Relaxed crystal structures

ZrNi3 (P63/mmc), relaxed in r2SCAN:
{"group": "P6_3/mmc", "cell": {"a": 5.269, "c": 4.267}, "sites": [["Zr", "2c", "1/3", "2/3", 0.25], ["Ni", "6h", 0.8448, 0.6896, 0.25]]}

ZrNi3 (P63/mmc), relaxed in BEEF-vdW:
{"group": "P6_3/mmc", "cell": {"a": 5.342, "c": 4.337}, "sites": [["Zr", "2c", "1/3", "2/3", 0.25], ["Ni", "6h", 0.8434, 0.6868, 0.25]]}

ZrBe3 (R-3m), relaxed in r2SCAN:
{"group": "R-3m", "cell": {"a": 4.725, "c": 22.079}, "sites": [["Zr", "3a", 0, 0, 0], ["Zr", "6c", 0, 0, 0.1407], ["Be", "3b", 0, 0, 0.5], ["Be", "6c", 0, 0, 0.3341], ["Be", "18h", 0.5007, 0.4993, 0.0791]]}

ZrB3 (P63/mmc), relaxed in r2SCAN:
{"group": "P6_3/mmc", "cell": {"a": 5.339, "c": 7.181}, "sites": [["Zr", "2b", 0, 0, 0.25], ["Zr", "2c", "1/3", "2/3", 0.25], ["B", "12i", 0.335, 0, 0]]}

ZrB3 (R-3m), relaxed in r2SCAN:
{"group": "R-3m", "cell": {"a": 3.153, "c": 51.645}, "sites": [["Zr", "6c", 0, 0, 0.0344], ["Zr", "6c", 0, 0, 0.1033], ["B", "6c", 0, 0, 0.1534], ["B", "6c", 0, 0, 0.1884], ["B", "6c", 0, 0, 0.2642], ["B", "6c", 0, 0, 0.3333], ["B", "6c", 0, 0, 0.402], ["B", "6c", 0, 0, 0.4698]]}

ZrB3 (C2/m), relaxed in r2SCAN:
{"group": "C2/m", "cell": {"a": 5.499, "b": 3.129, "c": 17.537, "beta": 94.31}, "sites": [["Zr", "4i", 0.0246, 0, 0.1019], ["Zr", "4i", 0.0714, 0, 0.3038], ["B", "4i", 0.3406, 0, 0.4978], ["B", "4i", 0.7824, 0, 0.4107], ["B", "4i", 0.4566, 0, 0.4078], ["B", "4i", 0.382, 0, 0.2032], ["B", "4i", 0.7156, 0, 0.2035], ["B", "4i", 0.3331, 0, 0]]}

ZrSi3 (Cmcm), relaxed in r2SCAN:
{"group": "Cmcm", "cell": {"a": 3.708, "b": 19.253, "c": 3.712}, "sites": [["Zr", "4c", 0, 0.417, 0.25], ["Si", "4c", 0, 0.0397, 0.25], ["Si", "4c", 0, 0.6892, 0.25], ["Si", "4c", 0, 0.8107, 0.25]]}
